Relaxed structures from a DFT study of the reaction O-H* + SiMe3(NMe2) → O-SiMe3* + HNMe2 (first ligand exchange) on hydroxylated bixbyite Y2O3(111), with 3.1 bridging OH per nm²

They can include metastable forms and reference structures, such as a clean host or a free molecule. Learned potentials proposed many of the starting structures, and made any amorphous part.

A slab (C3H20O78SiY48), relaxed in r2SCAN+rVV10 with the first 49 atoms held:
150
Lattice="14.9658 0 0 -7.4829 12.9608 0 0 0 27.5" pbc="T T F"
H -1.825 3.313 6.002
H 5.525 9.718 6.001
H -3.696 12.884 6
H 0.259 6.599 6.153
H -1.896 9.438 6.152
H 1.63 9.884 6.155
O -1.912 3.443 6.949
O 5.454 9.577 6.948
O -3.539 12.894 6.947
O 0.044 6.606 7.089
O -1.782 9.615 7.089
O 1.737 9.692 7.09
O 3.625 6.319 7.573
O -3.821 6.657 7.573
O 0.195 12.936 7.573
O 10.947 0.073 7.771
O 9.253 3.141 7.771
O 2.074 3.438 7.77
O 5.58 3.372 7.772
O 7.615 6.438 7.772
O 9.425 9.44 7.77
Y -1.958 5.545 8.085
Y 3.656 8.487 8.086
Y -1.699 11.879 8.085
Y 3.739 2.058 8.239
Y 7.326 2.067 8.162
Y 11.31 2.204 8.24
Y 9.509 5.306 8.162
Y 5.612 5.577 8.162
Y 7.398 8.688 8.24
Y 1.765 5.472 8.426
Y -0.001 8.637 8.361
Y -3.624 8.691 8.426
Y 1.857 11.748 8.427
Y 0.221 2.395 8.503
Y -5.519 11.567 8.505
Y 5.295 11.95 8.504
O 1.839 0.818 8.775
O 13.335 1.179 8.775
O 7.274 10.954 8.776
O 5.481 0.798 9.087
O 11.531 4.343 9.086
O -0.263 4.528 9.118
O 5.435 7.81 9.087
O 3.69 10.464 9.118
O -3.429 10.92 9.118
O -1.657 7.545 9.301
O 1.773 7.75 9.302
O -0.12 10.617 9.302
O 7.57 2.314 10.308
O 5.698 5.241 10.308
O 9.171 5.393 10.307
O 11.026 1.927 10.477
O 3.639 2.443 10.478
O 7.778 8.58 10.476
O 2.041 5.158 10.645
O -4.039 8.607 10.644
O 1.994 12.151 10.642
O 0.229 2.148 10.734
O -5.734 11.682 10.735
O 5.507 12.08 10.734
Y 2.101 0.944 11.112
Y 13.094 1.342 11.112
Y 7.253 10.662 11.112
Y 5.615 1.342 11.189
Y 10.991 4.187 11.187
Y 5.834 7.42 11.189
Y 0.003 4.321 11.324
Y -3.741 10.79 11.327
Y 3.738 10.8 11.324
Y 7.479 4.316 11.36
Y 9.13 1.217 11.486
Y 3.969 4.442 11.489
Y 1.872 7.295 11.539
Y 9.34 7.293 11.481
Y -2.107 7.686 11.537
Y 0.232 10.939 11.53
O -0.23 6.487 11.915
O 1.978 9.52 11.91
O -1.744 9.906 11.903
O 4.025 0.02 12.011
O 12.929 3.469 12.009
O 5.492 9.458 12.009
O 7.188 0.064 12.185
O 11.314 6.187 12.185
O 3.939 6.704 12.19
O 5.782 3.229 12.393
O 9.273 3.392 12.392
O 7.383 6.329 12.39
O 7.625 10.976 13.349
O 13.185 0.863 13.35
O 1.643 1.104 13.351
O 0.271 4.122 13.531
O -4.034 10.653 13.543
O 3.777 11.133 13.531
O 9.537 0.83 13.584
O 3.431 4.286 13.587
O 9.465 7.83 13.577
O 0.205 10.659 13.84
O 1.632 7.469 13.859
O -1.852 7.809 13.868
Y -1.939 10.026 14.137
Y -1.76 3.153 14.216
Y -0.212 6.239 14.15
Y 2.181 9.663 14.152
Y 5.629 9.853 14.217
Y -3.867 12.901 14.219
Y 7.485 12.953 14.288
Y 3.647 6.431 14.426
Y -3.756 6.568 14.414
Y 0.09 12.914 14.42
Y 9.356 3.052 14.544
Y 5.447 3.329 14.545
Y 7.635 6.57 14.542
Y 11.32 0.144 14.574
Y 1.949 3.081 14.574
Y 9.182 9.714 14.573
O 7.349 2.195 14.924
O -2.071 5.193 14.872
O 9.383 5.262 14.928
O 5.702 5.498 14.926
O 4.013 8.57 14.872
O -1.942 12.158 14.874
O 3.809 1.967 15.096
O 11.354 2.311 15.097
O 7.282 8.669 15.097
O -0.049 2.028 15.562
O 5.747 11.898 15.563
O -5.696 11.976 15.561
O 1.873 5.214 15.698
O -3.982 8.673 15.748
O 2.024 11.974 15.695
H -0.28 2.038 16.495
H -0.918 8.801 16.476
H 5.855 11.691 16.495
H -5.592 12.149 16.5
H 1.788 5.341 16.647
H 1.95 11.829 16.641
H -1.541 10.452 16.795
C -1.561 9.405 17.131
Si -3.315 8.704 17.23
H -2.595 6.315 17.284
C -3.215 6.965 17.913
H 10.757 6.509 17.966
H -4.23 10.851 18.05
H -1.084 9.396 18.115
H -5.353 9.523 18.394
C -4.298 9.81 18.378
H -2.791 6.946 18.921
H -3.93 9.769 19.406

A slab (C3H20O78SiY48), relaxed in r2SCAN+rVV10 with the first 49 atoms held:
150
Lattice="14.9658 0 0 -7.4829 12.9608 0 0 0 27.5" pbc="T T F"
H -1.825 3.313 6.002
H 5.525 9.718 6.001
H -3.696 12.884 6
H 0.259 6.599 6.153
H -1.896 9.438 6.152
H 1.63 9.884 6.155
O -1.912 3.443 6.949
O 5.454 9.578 6.948
O -3.539 12.894 6.947
O 0.044 6.606 7.089
O -1.782 9.615 7.089
O 1.737 9.692 7.09
O 3.625 6.319 7.573
O -3.821 6.657 7.573
O 0.195 12.936 7.573
O 10.947 0.073 7.771
O 9.253 3.142 7.771
O 2.074 3.438 7.77
O 5.58 3.372 7.772
O 7.615 6.438 7.772
O 9.425 9.44 7.77
Y -1.958 5.546 8.085
Y 3.656 8.487 8.086
Y -1.699 11.879 8.085
Y 3.739 2.058 8.239
Y 7.326 2.067 8.162
Y 11.31 2.204 8.24
Y 9.509 5.306 8.162
Y 5.612 5.577 8.162
Y 7.398 8.688 8.24
Y 1.765 5.472 8.426
Y -0.001 8.637 8.362
Y -3.624 8.691 8.426
Y 1.857 11.748 8.427
Y 0.221 2.395 8.503
Y -5.519 11.567 8.505
Y 5.295 11.95 8.504
O 1.839 0.818 8.775
O 13.334 1.179 8.775
O 7.274 10.954 8.776
O 5.481 0.798 9.087
O 11.531 4.343 9.086
O -0.264 4.528 9.118
O 5.435 7.81 9.087
O 3.69 10.464 9.118
O -3.429 10.92 9.118
O -1.657 7.545 9.301
O 1.773 7.75 9.302
O -0.12 10.617 9.302
O 7.57 2.314 10.307
O 5.698 5.241 10.308
O 9.171 5.392 10.306
O 11.027 1.927 10.477
O 3.639 2.443 10.478
O 7.778 8.58 10.476
O 2.041 5.158 10.645
O -4.039 8.607 10.645
O 1.995 12.151 10.642
O 0.229 2.148 10.734
O -5.734 11.682 10.736
O 5.507 12.081 10.734
Y 2.101 0.944 11.113
Y 13.094 1.342 11.112
Y 7.253 10.662 11.113
Y 5.615 1.341 11.189
Y 10.991 4.188 11.187
Y 5.833 7.42 11.19
Y 0.001 4.321 11.325
Y -3.741 10.789 11.328
Y 3.738 10.8 11.324
Y 7.479 4.315 11.359
Y 9.13 1.217 11.485
Y 3.968 4.441 11.488
Y 1.872 7.294 11.538
Y 9.339 7.293 11.48
Y -2.108 7.686 11.537
Y 0.234 10.94 11.529
O -0.232 6.488 11.916
O 1.979 9.52 11.91
O -1.742 9.907 11.902
O 4.025 0.019 12.012
O 12.93 3.47 12.009
O 5.492 9.458 12.009
O 7.189 0.065 12.185
O 11.313 6.188 12.184
O 3.938 6.704 12.19
O 5.782 3.229 12.393
O 9.272 3.392 12.392
O 7.382 6.328 12.389
O 7.624 10.976 13.35
O 13.185 0.864 13.35
O 1.643 1.104 13.351
O 0.271 4.123 13.533
O -4.031 10.65 13.546
O 3.778 11.134 13.531
O 9.538 0.831 13.584
O 3.432 4.285 13.586
O 9.462 7.83 13.574
O 0.209 10.661 13.839
O 1.631 7.468 13.859
O -1.854 7.812 13.869
Y -1.934 10.029 14.135
Y -1.761 3.153 14.217
Y -0.215 6.241 14.151
Y 2.183 9.661 14.15
Y 5.629 9.854 14.216
Y -3.867 12.9 14.22
Y 7.484 12.954 14.288
Y 3.647 6.431 14.426
Y -3.758 6.569 14.415
Y 0.092 12.916 14.42
Y 9.356 3.051 14.543
Y 5.447 3.33 14.544
Y 7.635 6.571 14.541
Y 11.32 0.144 14.575
Y 1.949 3.082 14.575
Y 9.18 9.712 14.574
O 7.349 2.196 14.922
O -2.073 5.195 14.872
O 9.383 5.262 14.922
O 5.701 5.498 14.925
O 4.013 8.57 14.872
O -1.94 12.16 14.873
O 3.809 1.968 15.097
O 11.355 2.312 15.097
O 7.281 8.67 15.098
O -0.05 2.029 15.562
O 5.746 11.899 15.564
O -5.696 11.975 15.561
O 1.877 5.212 15.701
O 2.024 11.98 15.697
O -4.003 8.656 15.758
H -0.281 2.038 16.495
H -0.938 8.793 16.484
H 5.853 11.693 16.496
H -5.591 12.145 16.501
H 1.951 11.836 16.644
H 1.796 5.337 16.651
H -1.565 10.448 16.784
C -1.581 9.405 17.131
Si -3.335 8.703 17.239
H -2.645 6.305 17.307
C -3.237 6.973 17.945
H 10.732 6.532 18.036
H -4.245 10.862 18.031
H -1.104 9.41 18.115
H -5.369 9.54 18.395
C -4.314 9.825 18.374
H -2.78 6.963 18.939
H -3.944 9.799 19.402

A slab (C3H20O78SiY48), relaxed in r2SCAN+rVV10 with the first 49 atoms held:
150
Lattice="14.9658 0 0 -7.4829 12.9608 0 0 0 27.5" pbc="T T F"
H -1.825 3.313 6.002
H 5.525 9.718 6.001
H -3.696 12.884 6
H 0.259 6.599 6.153
H -1.896 9.438 6.152
H 1.63 9.884 6.155
O -1.912 3.443 6.949
O 5.454 9.578 6.948
O -3.539 12.894 6.947
O 0.044 6.606 7.089
O -1.782 9.615 7.089
O 1.737 9.692 7.09
O 3.625 6.319 7.573
O -3.821 6.657 7.573
O 0.195 12.936 7.573
O 10.947 0.073 7.771
O 9.253 3.142 7.771
O 2.074 3.438 7.77
O 5.58 3.372 7.772
O 7.615 6.438 7.772
O 9.425 9.44 7.77
Y -1.958 5.546 8.085
Y 3.656 8.487 8.086
Y -1.699 11.879 8.085
Y 3.739 2.058 8.239
Y 7.326 2.067 8.162
Y 11.31 2.204 8.24
Y 9.509 5.306 8.162
Y 5.612 5.577 8.162
Y 7.398 8.688 8.24
Y 1.765 5.472 8.426
Y -0.001 8.637 8.362
Y -3.624 8.691 8.426
Y 1.857 11.748 8.427
Y 0.221 2.395 8.503
Y -5.519 11.567 8.505
Y 5.295 11.95 8.504
O 1.839 0.818 8.775
O 13.334 1.179 8.775
O 7.274 10.954 8.776
O 5.481 0.798 9.087
O 11.531 4.343 9.086
O -0.264 4.528 9.118
O 5.435 7.81 9.087
O 3.69 10.464 9.118
O -3.429 10.92 9.118
O -1.657 7.545 9.301
O 1.773 7.75 9.302
O -0.12 10.617 9.302
O 7.571 2.314 10.307
O 5.699 5.242 10.308
O 9.171 5.393 10.307
O 11.027 1.927 10.477
O 3.639 2.443 10.478
O 7.779 8.58 10.476
O 2.041 5.158 10.644
O -4.039 8.607 10.645
O 1.994 12.151 10.642
O 0.229 2.148 10.734
O -5.734 11.682 10.735
O 5.507 12.08 10.734
Y 2.101 0.944 11.112
Y 13.094 1.342 11.111
Y 7.253 10.662 11.112
Y 5.615 1.342 11.189
Y 10.992 4.187 11.187
Y 5.834 7.42 11.189
Y 0.003 4.322 11.324
Y -3.74 10.789 11.328
Y 3.738 10.8 11.324
Y 7.48 4.316 11.359
Y 9.13 1.217 11.486
Y 3.969 4.442 11.488
Y 1.872 7.295 11.538
Y 9.34 7.293 11.481
Y -2.107 7.686 11.537
Y 0.232 10.94 11.53
O -0.23 6.487 11.916
O 1.978 9.52 11.91
O -1.744 9.906 11.903
O 4.025 0.019 12.01
O 12.929 3.469 12.009
O 5.492 9.458 12.009
O 7.188 0.065 12.185
O 11.314 6.187 12.186
O 3.938 6.704 12.189
O 5.782 3.23 12.392
O 9.273 3.392 12.392
O 7.383 6.328 12.39
O 1.642 1.104 13.35
O 7.626 10.975 13.349
O 13.185 0.864 13.351
O 0.27 4.122 13.532
O -4.033 10.652 13.544
O 3.777 11.133 13.531
O 9.538 0.829 13.584
O 3.43 4.287 13.585
O 9.465 7.829 13.577
O 0.206 10.66 13.84
O 1.632 7.468 13.859
O -1.852 7.809 13.867
Y -1.939 10.025 14.138
Y -1.76 3.152 14.215
Y -0.213 6.239 14.152
Y 2.18 9.662 14.151
Y 5.628 9.853 14.217
Y -3.867 12.901 14.219
Y 7.485 12.953 14.287
Y 3.647 6.431 14.425
Y -3.756 6.569 14.415
Y 0.091 12.915 14.42
Y 9.356 3.052 14.544
Y 5.448 3.33 14.543
Y 7.635 6.571 14.542
Y 11.32 0.144 14.574
Y 1.949 3.082 14.572
Y 9.182 9.713 14.574
O 7.349 2.195 14.922
O -2.071 5.193 14.873
O 9.383 5.261 14.923
O 5.701 5.498 14.924
O 4.013 8.57 14.873
O -1.942 12.158 14.875
O 3.81 1.969 15.091
O 11.354 2.311 15.097
O 7.282 8.67 15.097
O -0.047 2.028 15.562
O 5.748 11.898 15.564
O -5.697 11.973 15.562
O 1.873 5.214 15.698
O -3.982 8.665 15.749
O 2.023 11.978 15.696
H -0.274 2.034 16.495
H -0.915 8.795 16.476
H 5.861 11.69 16.495
H -5.591 12.145 16.502
H 1.8 5.338 16.648
H 1.949 11.833 16.643
H -1.542 10.448 16.777
C -1.56 9.405 17.124
Si -3.314 8.702 17.231
H -2.573 6.323 17.3
C -3.204 6.969 17.924
H 10.774 6.501 17.977
H -4.207 10.86 18.045
H -1.083 9.409 18.108
H -5.352 9.548 18.375
C -4.292 9.819 18.371
H -2.785 6.959 18.934
H -3.936 9.773 19.403
